Relaxed point defects in Al2MgGeP4 (Pmn21)

Each is one defect in a periodic cell, named by the atoms that it adds and removes. Nearby atoms may have rearranged, and its site needn't be the most stable one. Unless it was free, the lattice is the bulk crystal's, which may come from another functional.

Mg in place of one P atom (Al16Ge8Mg9P31, charge +3), loosely relaxed in r2SCAN:
64
Lattice="7.905 6.7189 -6.4151 7.905 -6.7189 -6.4151 -7.905 6.7189 -6.4151" pbc="T T T"
P 7.953 5.706 -16.647
Al 9.863 4.45 -16.036
Al 5.98 4.534 -15.983
Al 2.141 2.15 -14.043
P 7.916 1.281 -13.716
P 10.009 4.429 -13.665
P 2.076 11.173 -13.661
P 4.068 0.996 -13.554
P 1.993 4.454 -13.568
P 5.806 4.452 -13.626
P 11.805 0.999 -13.497
P 3.962 7.737 -13.514
Mg 7.924 5.626 -12.864
Al 9.886 2.243 -12.825
Al 5.94 2.256 -12.833
Ge 3.941 5.522 -12.797
Al 2.037 8.974 -12.843
Mg 0.025 12.297 -12.745
Mg 0.328 3.259 -11.782
P 3.917 -1.269 -10.493
P 5.965 2.273 -10.454
P 9.774 2.264 -10.459
P 3.915 5.325 -10.462
P -1.807 9.039 -10.47
P 1.926 8.958 -10.472
P 11.849 -1.321 -10.422
P -1.703 2.24 -10.448
P 7.841 -1.024 -10.281
P -0.012 5.592 -10.32
P 7.885 5.639 -10.308
Mg 11.892 1.089 -9.65
Mg -3.784 7.718 -9.705
Al 5.906 -2.23 -9.602
Al 9.786 -2.137 -9.591
Mg 3.882 1.083 -9.612
Ge 7.872 1.218 -9.644
Ge 0.361 1.264 -9.576
Al -1.999 4.428 -9.577
Al 5.948 4.467 -9.58
Al 9.848 4.468 -9.614
Mg 3.951 7.752 -9.619
Ge 0.043 7.951 -9.632
Al 1.967 4.718 -9.379
P 7.891 -5.475 -7.254
P 7.91 1.454 -7.332
P 5.864 -2.318 -7.206
P 0.053 1.306 -7.216
P -2.088 4.405 -7.219
P 5.817 4.489 -7.209
P 3.961 1.042 -7.059
P 2.058 4.406 -7.083
Mg 7.816 -0.837 -6.541
Al 5.804 -4.556 -6.42
Ge 3.963 -1.22 -6.403
Al -1.98 2.2 -6.404
Al 5.908 2.286 -6.42
Ge -3.961 5.498 -6.42
Mg -0.056 5.641 -6.398
Al 2.024 2.172 -6.283
Ge 3.952 5.519 -6.334
P 3.951 -1.354 -4.081
P -1.93 2.278 -4.032
P 1.855 2.262 -3.803
Ge -0.117 1.133 -3.207

Mg in place of one P atom (Al16Ge8Mg9P31, charge +5), relaxed in r2SCAN:
64
Lattice="7.905 6.7189 -6.4151 7.905 -6.7189 -6.4151 -7.905 6.7189 -6.4151" pbc="T T T"
P 7.905 5.783 -16.712
Al 6.029 4.564 -15.975
Al 9.779 4.565 -15.973
P 7.905 1.286 -13.64
P 2.061 4.424 -13.556
P 5.803 4.474 -13.639
P 10.005 4.474 -13.638
P 2.088 11.242 -13.634
P 4.059 1.024 -13.529
P 11.75 1.025 -13.53
P 3.92 7.82 -13.433
Al 2.131 2.132 -12.906
Al 1.946 9.034 -12.871
Al 5.943 2.275 -12.818
Al 9.867 2.276 -12.817
Ge 3.95 5.573 -12.804
Mg 7.904 5.628 -12.809
Mg 0 3.737 -11.867
P -1.141 9.174 -10.577
P 1.132 9.177 -10.576
P -1.807 2.335 -10.492
P 1.805 2.336 -10.49
P 5.986 2.367 -10.467
P 9.826 2.368 -10.465
P 3.992 5.547 -10.475
P 3.895 -1.299 -10.447
P 11.914 -1.299 -10.448
P 7.903 5.743 -10.27
P 7.905 -0.974 -10.199
Ge 7.905 1.363 -9.713
Al 5.903 -2.21 -9.594
Al 9.906 -2.212 -9.597
Mg 4 1.088 -9.587
Mg 11.811 1.087 -9.587
Al 5.981 4.561 -9.583
Al 9.827 4.563 -9.584
Mg -3.883 7.891 -9.624
Mg 3.904 7.886 -9.624
Ge 0 1.212 -9.496
Ge 0.005 7.284 -9.486
Al -2.432 4.275 -9.402
Al 2.421 4.283 -9.403
Mg 7.904 -0.906 -7.592
P 7.905 1.485 -7.407
P 7.905 -5.346 -7.23
P -0.001 1.304 -7.2
P 5.817 4.523 -7.218
P 5.842 -2.295 -7.14
P -2.057 4.447 -7.148
P 2.054 4.448 -7.146
P 3.983 1.101 -7.019
Al 5.774 -4.587 -6.493
Al 5.957 2.315 -6.458
Ge 3.953 -1.145 -6.387
Ge -3.946 5.541 -6.363
Ge 3.945 5.542 -6.365
Mg 7.905 5.681 -6.414
Al -1.993 2.226 -6.339
Al 1.993 2.226 -6.339
Mg -0.002 5.683 -6.331
P 3.912 -1.169 -4.058
P -1.884 2.318 -3.976
P 1.894 2.314 -3.975
Ge 0.003 1.233 -3.156

Mg in place of one P atom (Al16Ge8Mg9P31, charge -1), loosely relaxed in r2SCAN:
64
Lattice="7.905 6.7189 -6.4151 7.905 -6.7189 -6.4151 -7.905 6.7189 -6.4151" pbc="T T T"
P 7.845 5.516 -16.661
Al 9.858 4.439 -16.092
Al 5.867 4.42 -16.024
P 7.944 1.335 -13.723
P 10.001 4.432 -13.705
P 2.084 11.183 -13.675
P 2.068 4.358 -13.629
P 5.781 4.422 -13.649
P 11.904 1.069 -13.461
P 3.923 7.762 -13.538
Al 2.319 2.054 -12.952
Al 1.974 8.969 -12.857
Al 5.956 2.228 -12.812
Al 9.924 2.254 -12.827
Ge 3.915 5.524 -12.818
Mg 7.898 5.546 -12.828
Mg 0.022 12.386 -12.783
Mg 0.762 2.956 -11.097
P 3.888 -1.145 -10.507
P 9.728 2.285 -10.452
P 4.001 5.489 -10.476
P -2.006 9.004 -10.545
P 1.867 8.964 -10.49
P 11.844 -1.222 -10.429
P -1.63 2.234 -10.43
P 5.875 2.267 -10.441
P 7.874 -1.03 -10.322
P 0.087 5.682 -10.252
P 7.91 5.678 -10.293
Mg 3.318 1.379 -9.986
Mg 11.917 1.175 -9.672
Ge -0.086 7.973 -9.676
Al 5.887 -2.155 -9.635
Al 9.843 -2.205 -9.602
Ge 7.812 1.199 -9.639
Al -1.891 4.464 -9.63
Al 5.951 4.491 -9.628
Al 9.868 4.497 -9.635
Mg 3.926 7.827 -9.591
Al 2.048 4.589 -9.478
Ge 0.332 0.973 -9.421
P 8.019 -5.387 -7.275
P 5.855 -2.255 -7.25
P 3.867 1.08 -7.251
P 7.863 1.329 -7.303
P -2.048 4.367 -7.25
P -3.715 7.625 -7.301
P 2.101 4.467 -7.15
P 5.84 4.498 -7.242
P -0.042 1.207 -7.132
Ge 3.949 -1.161 -6.487
Al 5.825 2.267 -6.495
Mg -0.011 5.664 -6.466
Al 5.982 -4.482 -6.404
Mg 7.924 -1.027 -6.431
Al -2.025 2.183 -6.377
Al 1.953 2.224 -6.378
Ge -3.906 5.481 -6.431
Ge 3.971 5.555 -6.344
P 3.989 -1.378 -4.146
P -1.938 2.331 -4.012
P 1.847 2.29 -4.01
Mg 3.914 1.005 -3.364
Ge -0.053 1.217 -3.198

Mg in place of one P atom (Al16Ge8Mg9P31, charge +2, atomic moments summing to 0.4 μB), loosely relaxed in r2SCAN:
64
Lattice="7.905 6.7189 -6.4151 7.905 -6.7189 -6.4151 -7.905 6.7189 -6.4151" pbc="T T T"
P 7.909 5.589 -16.632
Mg 4.043 7.843 -16.078
Al 9.867 4.417 -16.043
Al 5.933 4.462 -15.989
Al 2.171 2.16 -14.087
P 7.932 1.296 -13.702
P 10.01 4.424 -13.665
P 2.083 11.163 -13.657
P 2.022 4.45 -13.561
P 5.812 4.438 -13.626
P 4.082 0.99 -13.545
P 11.866 1.032 -13.456
P 3.978 7.738 -13.522
Mg 7.927 5.613 -12.858
Al 9.909 2.24 -12.81
Al 5.96 2.251 -12.807
Ge 3.967 5.525 -12.777
Al 2.041 8.956 -12.836
Mg 0.033 12.294 -12.733
Mg 0.659 3.093 -11.583
P 3.912 -1.252 -10.489
P 1.918 8.944 -10.468
P -1.862 9.004 -10.478
P 11.854 -1.289 -10.425
P -1.599 2.235 -10.429
P 5.955 2.262 -10.429
P 9.775 2.255 -10.44
P 3.977 5.409 -10.446
P 7.855 -1.03 -10.306
P 0.035 5.642 -10.278
P 7.912 5.64 -10.302
Mg -3.785 7.654 -9.698
Al 5.91 -2.212 -9.61
Al 9.802 -2.122 -9.584
Mg 3.774 1.13 -9.645
Ge 7.87 1.198 -9.626
Al -1.92 4.431 -9.587
Al 5.962 4.47 -9.586
Al 9.869 4.459 -9.609
Mg 3.953 7.782 -9.58
Ge 0.017 7.942 -9.628
Ge 0.413 1.106 -9.544
Al 2.008 4.582 -9.484
P 7.919 1.388 -7.307
P 7.931 -5.473 -7.244
P 5.859 -2.292 -7.228
P 0.065 1.292 -7.192
P -2.071 4.402 -7.221
P 5.839 4.481 -7.212
P 3.956 1.044 -7.076
P 2.097 4.41 -7.133
Mg 7.824 -0.912 -6.451
Al 5.888 -4.502 -6.385
Ge 3.965 -1.217 -6.419
Al -1.97 2.197 -6.398
Al 5.916 2.272 -6.427
Ge -3.95 5.488 -6.415
Mg -0.014 5.637 -6.436
Al 2.042 2.198 -6.296
Ge 3.971 5.528 -6.342
P 3.987 -1.409 -4.094
P -1.922 2.291 -4.024
P 1.874 2.263 -3.802
Ge -0.105 1.138 -3.201

Mg in place of one P atom (Al16Ge8Mg9P31, charge +4, atomic moments summing to 0.3 μB), relaxed in r2SCAN:
64
Lattice="7.905 6.7189 -6.4151 7.905 -6.7189 -6.4151 -7.905 6.7189 -6.4151" pbc="T T T"
P 7.905 5.766 -16.709
Al 6.014 4.578 -15.976
Al 9.795 4.577 -15.976
Mg 3.9 7.784 -15.98
P 7.905 1.316 -13.604
P 5.792 4.491 -13.633
P 10.017 4.492 -13.633
P 2.094 11.253 -13.637
P 4.046 1.043 -13.541
P 11.764 1.043 -13.54
P 2.057 4.424 -13.548
P 3.914 7.83 -13.42
Al 2.105 2.137 -12.889
Al 1.943 9.049 -12.866
Al 5.929 2.289 -12.812
Al 9.881 2.29 -12.812
Ge 3.935 5.583 -12.783
Mg 7.905 5.637 -12.814
Mg 0 12.405 -12.829
Mg 0.001 3.822 -11.679
P -1.136 9.206 -10.575
P 1.132 9.206 -10.574
P 3.919 -1.318 -10.464
P 11.89 -1.316 -10.463
P -1.868 2.238 -10.483
P 1.87 2.236 -10.482
P 5.976 2.352 -10.459
P 9.834 2.352 -10.459
P 3.925 5.506 -10.459
P 7.905 5.71 -10.272
P 7.905 -0.981 -10.183
Ge 7.905 1.36 -9.71
Al 5.913 -2.233 -9.584
Al 9.897 -2.233 -9.584
Mg 4.005 1.063 -9.565
Al 5.943 4.549 -9.586
Al 9.865 4.549 -9.586
Mg -3.9 7.862 -9.644
Mg 3.907 7.859 -9.643
Ge 0.001 1.198 -9.532
Al -2.167 4.334 -9.501
Al 2.161 4.336 -9.504
Ge -0.002 7.32 -9.458
Mg 7.905 -0.913 -7.552
P 7.904 1.487 -7.402
P 7.905 -5.353 -7.248
P -0.001 1.304 -7.225
P -2.032 4.461 -7.183
P 2.032 4.461 -7.184
P 5.811 4.535 -7.222
P 5.848 -2.294 -7.133
P 3.99 1.111 -7.006
Al 5.8 -4.582 -6.474
Al 5.96 2.33 -6.452
Ge 3.969 -1.135 -6.368
Al -1.983 2.246 -6.364
Al 1.982 2.246 -6.364
Ge -3.924 5.548 -6.39
Ge 3.924 5.548 -6.391
Mg 0.001 5.693 -6.315
P 3.979 -1.211 -4.043
P -1.88 2.301 -3.994
P 1.884 2.301 -3.994
Ge 0.002 1.208 -3.169

Al in place of one P atom (Al17Ge8Mg8P31, charge -2), loosely relaxed in r2SCAN:
64
Lattice="7.905 6.7189 -6.4151 7.905 -6.7189 -6.4151 -7.905 6.7189 -6.4151" pbc="T T T"
P 7.905 5.595 -16.736
Al 5.937 4.482 -16.019
Al 9.872 4.482 -16.018
P 7.904 1.258 -13.679
P 2.042 4.455 -13.684
P 2.066 11.202 -13.679
P 5.904 4.571 -13.631
P 9.905 4.571 -13.63
P 4.01 1.117 -13.533
P 11.798 1.117 -13.532
P 3.82 7.715 -13.506
Mg 7.905 6.204 -12.955
Al 2.021 2.234 -12.927
Al 5.946 2.316 -12.84
Al 9.862 2.316 -12.84
Ge 3.915 5.493 -12.813
Mg -0.001 5.642 -12.802
Al 1.946 9 -12.831
P -1.891 2.204 -10.597
P 1.89 2.205 -10.596
P 3.942 -1.301 -10.504
P 11.866 -1.301 -10.504
P 6.033 2.273 -10.453
P 9.777 2.273 -10.454
P 3.913 5.361 -10.464
P 7.905 5.694 -10.397
P -1.875 8.988 -10.449
P 1.874 8.988 -10.448
P 7.905 -1.068 -10.336
P -0.001 5.631 -10.262
Mg 3.933 1.076 -9.652
Mg 11.876 1.076 -9.652
Ge 0 1.164 -9.708
Al 5.926 -2.228 -9.637
Al 9.883 -2.228 -9.636
Ge 7.905 1.175 -9.631
Al -1.907 4.331 -9.6
Al 1.906 4.333 -9.601
Al 5.965 4.491 -9.636
Al 9.844 4.492 -9.636
Mg -3.907 7.748 -9.626
Mg 3.906 7.748 -9.625
Ge 0 7.889 -9.609
Al -0.001 2.236 -7.536
P 7.904 -5.452 -7.288
P 5.862 -2.264 -7.269
P 7.905 1.29 -7.287
P 5.838 4.483 -7.263
P -1.987 4.187 -7.231
P 1.986 4.186 -7.231
P 4.084 0.996 -7.09
Al 5.882 -4.485 -6.511
Ge -3.878 5.529 -6.465
Mg 0 5.539 -6.482
Ge 3.877 5.529 -6.465
Ge 3.99 -1.226 -6.398
Al 5.959 2.281 -6.416
Mg 7.905 5.618 -6.417
Al -2.147 2.01 -6.27
Al 2.145 2.009 -6.269
P 3.991 -1.359 -4.049
P -1.915 2.248 -3.94
P 1.914 2.247 -3.938
Ge -0.001 1.16 -3.187

Ge in place of one Al atom (Al39Ge21Mg20P80, charge +1), relaxed in r2SCAN:
160
Lattice="15.81 0 0 7.905 -6.7189 -12.8303 7.905 13.4379 -6.4151" pbc="T T T"
P 13.935 2.27 -16.88
P 17.685 2.267 -16.876
P 21.837 2.271 -16.881
P 25.59 2.276 -16.88
P 19.757 5.421 -16.91
P 27.666 5.426 -16.916
P 15.809 5.656 -16.728
P 23.715 5.668 -16.73
Mg 19.762 1.082 -16.062
Mg 27.665 1.091 -16.071
Mg 27.662 7.802 -16.059
Ge 15.793 7.891 -16.065
Ge 15.807 1.188 -16.046
Ge 23.717 1.198 -16.05
Al 13.839 4.475 -16.044
Al 17.768 4.471 -16.037
Al 21.761 4.479 -16.047
Al 25.674 4.484 -16.045
Mg 19.796 7.788 -16.049
Ge 23.72 7.903 -16.045
P 9.962 -2.275 -13.658
P 13.727 -2.263 -13.676
P 17.885 -2.271 -13.672
P 21.633 -2.264 -13.676
P 15.806 1.296 -13.707
P 23.715 1.298 -13.709
P 13.727 4.442 -13.67
P 17.882 4.448 -13.665
P 21.637 4.449 -13.672
P 25.79 4.449 -13.668
P 15.819 8.018 -13.726
P 23.715 8.016 -13.708
P 11.84 1.04 -13.529
P 19.757 1.05 -13.522
P 11.861 7.766 -13.523
P 19.759 7.767 -13.522
Mg 15.815 -1.08 -12.853
Mg 15.805 5.634 -12.855
Mg 23.714 5.636 -12.852
Ge 9.894 -4.471 -12.836
Al 13.83 -4.454 -12.824
Al 17.807 -4.479 -12.84
Al 21.715 -4.457 -12.827
Ge 11.871 -1.185 -12.82
Ge 19.755 -1.185 -12.837
Mg 23.676 -1.064 -12.839
Al 13.813 2.229 -12.84
Al 17.8 2.236 -12.834
Al 21.717 2.237 -12.839
Al 25.702 2.242 -12.834
Ge 11.856 5.528 -12.837
Ge 19.761 5.525 -12.838
Al 13.818 8.957 -12.847
Al 17.807 8.951 -12.834
Al 21.722 8.955 -12.841
Al 25.712 8.952 -12.841
P 9.8 -4.448 -10.471
P 13.938 -4.444 -10.457
P 17.685 -4.449 -10.464
P 21.839 -4.438 -10.46
P 11.865 -1.292 -10.488
P 19.761 -1.298 -10.497
P 9.781 2.271 -10.459
P 13.934 2.268 -10.464
P 17.684 2.269 -10.457
P 21.837 2.271 -10.462
P 11.858 5.421 -10.497
P 19.763 5.425 -10.499
P 13.935 8.989 -10.468
P 17.684 8.99 -10.461
P 21.838 8.989 -10.465
P 25.589 8.983 -10.465
P 15.812 -1.05 -10.315
P 7.899 -1.041 -10.312
P 15.809 5.672 -10.315
P 23.714 5.669 -10.314
Mg 11.858 7.801 -9.651
Al 9.86 -2.203 -9.638
Al 13.863 -2.234 -9.62
Al 17.768 -2.239 -9.63
Al 21.752 -2.226 -9.622
Mg 11.859 1.099 -9.637
Mg 19.761 1.085 -9.646
Ge 7.903 1.202 -9.625
Ge 15.807 1.187 -9.63
Al 9.863 4.484 -9.632
Al 13.852 4.481 -9.633
Al 17.767 4.484 -9.636
Al 21.756 4.484 -9.633
Mg 19.761 7.804 -9.645
Ge 15.807 7.908 -9.631
Ge 23.712 7.906 -9.633
Al 9.867 11.19 -9.64
Al 13.852 11.201 -9.641
Al 17.768 11.2 -9.632
Al 21.749 11.198 -9.637
P 5.828 -2.266 -7.251
P 9.981 -2.282 -7.265
P 17.883 -2.273 -7.252
P 7.906 1.298 -7.287
P 15.809 1.295 -7.289
P 9.982 4.452 -7.254
P 13.734 4.451 -7.253
P 17.881 4.46 -7.254
P 21.635 4.451 -7.254
P 7.9 8.015 -7.294
P 15.8 8.032 -7.292
P 9.972 11.155 -7.26
P 13.718 11.198 -7.259
P 17.885 11.175 -7.255
P 21.633 11.171 -7.26
P 13.734 -2.269 -7.248
P 11.857 1.052 -7.1
P 19.764 1.051 -7.104
P 11.855 7.773 -7.111
P 19.757 7.773 -7.106
Ge 11.856 -1.189 -6.429
Ge 19.758 -1.188 -6.428
Mg 7.908 -1.083 -6.44
Mg 15.812 -1.082 -6.434
Al 5.912 2.24 -6.426
Al 9.9 2.242 -6.422
Al 13.819 2.239 -6.423
Al 17.805 2.243 -6.445
Ge 11.858 5.533 -6.426
Ge 19.761 5.534 -6.428
Mg 7.904 5.635 -6.44
Mg 15.805 5.648 -6.438
Al 9.894 8.942 -6.422
Al 13.806 8.971 -6.428
Al 17.8 8.963 -6.426
Al 21.72 8.955 -6.427
Ge 11.826 12.239 -6.413
Ge 19.763 12.25 -6.424
Mg 7.905 12.311 -6.424
Mg 15.811 12.355 -6.435
P 3.952 -1.301 -4.086
P 11.854 -1.298 -4.09
P 17.697 2.272 -4.057
P 11.86 5.421 -4.086
P 19.763 5.426 -4.081
P 6.033 2.272 -4.045
P 9.78 2.27 -4.044
P 13.942 2.27 -4.036
P 7.907 -1.051 -3.901
P 15.812 -1.049 -3.886
P 7.906 5.67 -3.9
P 15.815 5.674 -3.889
Mg 3.956 1.08 -3.273
Mg 11.856 1.08 -3.238
Ge 7.905 1.186 -3.219
Ge 15.828 1.192 -3.238
Al 5.95 4.485 -3.227
Al 9.865 4.482 -3.22
Al 13.852 4.487 -3.223
Al 17.77 4.476 -3.244
P 7.896 1.296 -0.876
P 15.832 1.279 -0.862
P 11.872 1.05 -0.697
P 3.929 1.07 -0.706

Al in place of one Mg atom (Al41Ge20Mg19P80, charge +1), relaxed in r2SCAN:
160
Lattice="15.81 0 0 7.905 -6.7189 -12.8303 7.905 13.4379 -6.4151" pbc="T T T"
P 13.937 2.275 -16.879
P 17.682 2.275 -16.878
P 21.842 2.268 -16.862
P 25.585 2.267 -16.862
P 19.767 5.423 -16.919
P 27.664 5.423 -16.917
P 15.811 5.665 -16.728
P 23.716 5.68 -16.738
Mg 19.754 1.089 -16.072
Mg 27.674 1.089 -16.072
Ge 23.713 1.165 -16.054
Al 21.765 4.489 -16.054
Al 25.667 4.488 -16.054
Mg 19.771 7.797 -16.059
Mg 27.658 7.797 -16.059
Ge 15.809 1.19 -16.048
Al 13.848 4.484 -16.049
Al 17.774 4.483 -16.049
Ge 15.808 7.898 -16.041
Ge 23.714 7.914 -16.047
P 13.674 -2.27 -13.677
P 17.947 -2.271 -13.675
P 23.714 1.18 -13.663
P 15.809 1.283 -13.708
P 13.726 4.449 -13.672
P 17.893 4.448 -13.67
P 21.658 4.44 -13.676
P 25.77 4.44 -13.675
P 15.809 8.011 -13.706
P 23.714 8.025 -13.709
P 9.881 -2.21 -13.636
P 21.739 -2.211 -13.638
P 11.858 1.068 -13.53
P 19.76 1.067 -13.529
P 11.852 7.762 -13.524
P 19.766 7.763 -13.525
Mg 15.811 -1.105 -12.873
Mg 15.81 5.631 -12.85
Al 9.874 -4.481 -12.832
Al 13.806 -4.477 -12.838
Al 17.815 -4.478 -12.836
Al 21.746 -4.481 -12.833
Ge 19.793 -1.15 -12.821
Ge 11.83 -1.149 -12.822
Al 23.716 -1.076 -12.838
Al 13.829 2.242 -12.836
Al 17.791 2.241 -12.835
Al 21.711 2.233 -12.831
Al 25.719 2.233 -12.83
Ge 11.848 5.522 -12.838
Ge 19.772 5.523 -12.837
Mg 23.715 5.654 -12.848
Al 13.815 8.955 -12.847
Al 17.804 8.955 -12.846
Al 21.719 8.957 -12.84
Al 25.71 8.956 -12.838
P 9.781 -4.46 -10.462
P 21.838 -4.459 -10.463
P 13.932 -4.447 -10.466
P 17.687 -4.447 -10.465
P 11.861 -1.283 -10.492
P 19.761 -1.282 -10.491
P 9.791 2.283 -10.461
P 13.936 2.272 -10.461
P 17.684 2.272 -10.46
P 21.83 2.283 -10.462
P 11.857 5.422 -10.498
P 19.765 5.422 -10.498
P 13.933 8.994 -10.469
P 17.686 8.994 -10.468
P 21.837 8.988 -10.463
P 25.592 8.989 -10.462
P 7.906 -1.049 -10.416
P 15.811 -1.047 -10.326
P 15.811 5.672 -10.31
P 23.716 5.674 -10.311
Al 9.88 -2.251 -9.654
Al 21.742 -2.25 -9.654
Ge 7.905 1.211 -9.667
Al 13.861 -2.239 -9.633
Al 17.761 -2.239 -9.632
Mg 11.865 1.097 -9.631
Mg 19.755 1.098 -9.631
Ge 15.809 1.189 -9.627
Al 9.864 4.498 -9.622
Al 13.852 4.484 -9.632
Al 17.77 4.483 -9.631
Al 21.758 4.498 -9.623
Mg 11.86 7.806 -9.645
Mg 19.76 7.806 -9.644
Ge 15.809 7.915 -9.639
Ge 23.714 7.913 -9.631
Al 9.866 11.201 -9.641
Al 13.85 11.201 -9.629
Al 17.77 11.2 -9.628
Al 21.756 11.201 -9.642
P 5.843 -2.267 -7.278
P 9.965 -2.267 -7.277
P 13.725 -2.269 -7.259
P 17.892 -2.27 -7.257
P 7.905 1.265 -7.326
P 15.809 1.295 -7.284
P 13.73 4.449 -7.253
P 17.887 4.447 -7.252
P 7.904 8.02 -7.292
P 15.809 8.04 -7.296
P 9.981 11.17 -7.263
P 13.729 11.187 -7.25
P 21.638 11.172 -7.265
P 9.979 4.454 -7.245
P 21.64 4.455 -7.247
P 17.89 11.185 -7.248
P 11.857 1.054 -7.1
P 19.761 1.054 -7.1
P 11.858 7.774 -7.1
P 19.761 7.773 -7.1
Mg 15.81 5.651 -6.481
Ge 11.848 -1.187 -6.435
Ge 19.771 -1.186 -6.435
Mg 7.905 -1.093 -6.411
Mg 15.809 -1.088 -6.443
Al 5.919 2.234 -6.441
Al 9.892 2.234 -6.439
Al 13.817 2.24 -6.418
Al 17.802 2.239 -6.417
Ge 11.863 5.534 -6.42
Ge 19.757 5.533 -6.422
Mg 7.905 5.644 -6.428
Al 9.898 8.961 -6.426
Al 13.815 8.968 -6.421
Al 17.805 8.966 -6.42
Al 21.722 8.962 -6.427
Mg 7.905 12.339 -6.436
Ge 11.845 12.264 -6.429
Ge 19.775 12.263 -6.427
Mg 15.81 12.377 -6.447
P 3.957 -1.299 -4.094
P 11.853 -1.3 -4.094
P 6.033 2.27 -4.061
P 9.776 2.27 -4.06
P 11.87 5.423 -4.073
P 19.753 5.423 -4.074
P 13.931 2.274 -4.032
P 17.688 2.275 -4.032
P 7.906 -1.046 -3.882
P 15.811 -1.047 -3.904
P 7.906 5.665 -3.884
P 15.812 5.67 -3.934
Mg 3.961 1.079 -3.245
Mg 11.848 1.079 -3.244
Ge 7.904 1.195 -3.217
Ge 15.809 1.185 -3.218
Al 5.94 4.478 -3.226
Al 9.873 4.477 -3.225
Al 13.874 4.49 -3.229
Al 17.749 4.49 -3.228
P 7.904 1.328 -0.878
P 15.809 1.283 -0.876
P 3.938 1.074 -0.702
P 11.87 1.074 -0.702

Al in place of one Ge atom (Al41Ge19Mg20P80, charge -1), relaxed in r2SCAN:
160
Lattice="15.81 0 0 7.905 -6.7189 -12.8303 7.905 13.4379 -6.4151" pbc="T T T"
P 13.923 2.235 -16.871
P 17.696 2.234 -16.871
P 21.836 2.264 -16.873
P 25.592 2.263 -16.872
P 19.754 5.414 -16.905
P 27.679 5.415 -16.905
P 15.813 5.633 -16.713
P 23.717 5.668 -16.719
Mg 19.767 1.067 -16.054
Mg 27.662 1.067 -16.054
Al 13.882 4.461 -16.063
Al 17.742 4.46 -16.063
Mg 19.733 7.812 -16.065
Mg 27.699 7.813 -16.065
Ge 15.809 1.172 -16.046
Ge 23.713 1.183 -16.044
Al 21.751 4.48 -16.048
Al 25.682 4.479 -16.048
Al 15.811 7.895 -16.043
Ge 23.714 7.911 -16.045
P 9.985 -2.271 -13.67
P 13.73 -2.276 -13.663
P 17.889 -2.277 -13.662
P 21.632 -2.27 -13.673
P 15.809 1.288 -13.703
P 23.714 1.283 -13.703
P 13.736 4.445 -13.674
P 17.884 4.445 -13.673
P 21.638 4.444 -13.669
P 25.791 4.443 -13.668
P 15.81 8.029 -13.685
P 23.714 8.012 -13.703
P 11.858 1.052 -13.518
P 19.76 1.052 -13.518
P 11.867 7.768 -13.513
P 19.751 7.768 -13.514
Mg 23.715 5.631 -12.855
Mg 15.81 5.667 -12.87
Al 9.907 -4.478 -12.813
Al 13.81 -4.492 -12.837
Al 17.81 -4.493 -12.836
Al 21.713 -4.477 -12.815
Ge 11.856 -1.186 -12.831
Ge 19.764 -1.186 -12.831
Mg 15.81 -1.091 -12.848
Mg 23.715 -1.1 -12.838
Al 13.818 2.242 -12.841
Al 17.802 2.241 -12.839
Al 21.723 2.233 -12.838
Al 25.707 2.232 -12.837
Ge 11.862 5.527 -12.844
Ge 19.758 5.527 -12.844
Al 13.845 8.945 -12.82
Al 17.776 8.945 -12.819
Al 21.714 8.947 -12.841
Al 25.716 8.946 -12.839
P 13.928 -4.459 -10.459
P 17.693 -4.46 -10.457
P 9.79 -4.448 -10.475
P 21.832 -4.448 -10.477
P 11.868 -1.265 -10.49
P 19.753 -1.265 -10.49
P 9.775 2.267 -10.459
P 13.938 2.274 -10.461
P 17.68 2.274 -10.46
P 21.843 2.267 -10.46
P 11.86 5.416 -10.498
P 19.762 5.415 -10.498
P 21.837 8.986 -10.461
P 25.592 8.986 -10.459
P 13.927 8.993 -10.441
P 17.693 8.993 -10.439
P 7.906 -1.067 -10.302
P 15.811 -1.057 -10.308
P 15.811 5.671 -10.315
P 23.716 5.67 -10.313
Al 21.736 -2.269 -9.651
Al 9.885 -2.269 -9.65
Al 13.846 -2.242 -9.634
Al 17.776 -2.243 -9.633
Mg 11.86 1.101 -9.64
Mg 19.758 1.1 -9.64
Ge 7.903 1.168 -9.633
Ge 15.808 1.184 -9.631
Al 9.864 4.477 -9.634
Al 13.859 4.484 -9.632
Al 17.763 4.484 -9.631
Al 21.758 4.478 -9.634
Mg 11.858 7.797 -9.645
Mg 19.762 7.797 -9.644
Ge 15.809 7.91 -9.627
Ge 23.713 7.909 -9.628
Al 9.863 11.197 -9.625
Al 13.849 11.201 -9.621
Al 17.774 11.2 -9.62
Al 21.759 11.198 -9.626
P 5.821 -2.282 -7.26
P 9.986 -2.283 -7.258
P 13.733 -2.275 -7.253
P 17.885 -2.276 -7.251
P 7.904 1.287 -7.29
P 15.809 1.292 -7.29
P 9.981 4.444 -7.254
P 13.733 4.444 -7.253
P 17.886 4.443 -7.251
P 21.638 4.445 -7.256
P 7.904 8.012 -7.286
P 15.809 8.013 -7.284
P 21.64 11.168 -7.251
P 9.979 11.167 -7.249
P 13.734 11.168 -7.245
P 17.885 11.168 -7.243
P 11.856 1.046 -7.1
P 19.763 1.047 -7.1
P 11.856 7.765 -7.106
P 19.763 7.765 -7.105
Ge 11.851 -1.199 -6.426
Ge 19.769 -1.198 -6.425
Mg 7.904 -1.105 -6.45
Mg 15.81 -1.09 -6.435
Al 5.914 2.232 -6.424
Al 9.896 2.231 -6.423
Al 13.816 2.231 -6.42
Al 17.804 2.231 -6.419
Ge 11.858 5.527 -6.423
Ge 19.763 5.527 -6.423
Mg 7.905 5.63 -6.435
Mg 15.81 5.633 -6.439
Al 9.9 8.955 -6.416
Al 13.816 8.954 -6.422
Al 17.804 8.954 -6.42
Al 21.721 8.955 -6.417
Ge 11.857 12.248 -6.415
Ge 19.765 12.249 -6.414
Mg 7.905 12.355 -6.392
Mg 15.81 12.354 -6.428
P 3.95 -1.3 -4.082
P 11.861 -1.301 -4.082
P 11.861 5.409 -4.084
P 19.761 5.41 -4.083
P 6.03 2.263 -4.046
P 9.779 2.263 -4.045
P 13.937 2.264 -4.045
P 17.681 2.264 -4.044
P 7.906 -1.058 -3.899
P 15.811 -1.054 -3.898
P 7.906 5.65 -3.895
P 15.812 5.663 -3.9
Mg 3.95 1.079 -3.233
Mg 11.86 1.078 -3.233
Ge 7.904 1.178 -3.213
Ge 15.809 1.182 -3.199
Al 5.944 4.472 -3.21
Al 9.868 4.472 -3.21
Al 13.853 4.474 -3.214
Al 17.769 4.474 -3.212
P 7.904 1.294 -0.872
P 15.809 1.299 -0.868
P 3.952 1.042 -0.702
P 11.856 1.043 -0.703
